Relaxed structures from a DFT study of gaseous AlO(OH); name: hydroxooxoaluminium

They can include metastable forms and fragments. An ion may have rearranged or come apart. Learned potentials proposed many of the starting structures.

The neutral form of AlO(OH) (1 Al, 1 H and 2 O atoms, singlet), relaxed in ωB97X-D3(BJ):
4
pbc="F F F"
Al -0.165 0.295 -0.521
O -0.51 1.334 -1.679
O 0.18 -0.84 0.65
H 0.495 -0.789 1.55

The cation of AlO(OH) (1 Al, 1 H and 2 O atoms, charge +1, doublet), relaxed in ωB97X-D3(BJ):
4
pbc="F F F"
Al 0.098 0.504 0.324
O 0.37 1.918 1.235
O -0.158 -0.815 -0.523
H -0.31 -1.607 -1.036

The anion of AlO(OH) (1 Al, 1 H and 2 O atoms, charge -1, doublet), relaxed in ωB97X-D3(BJ):
4
pbc="F F F"
Al 0.009 -0.14 -0.892
O -0.578 1.372 -1.145
O 0.38 -0.917 0.655
H 0.189 -0.315 1.382
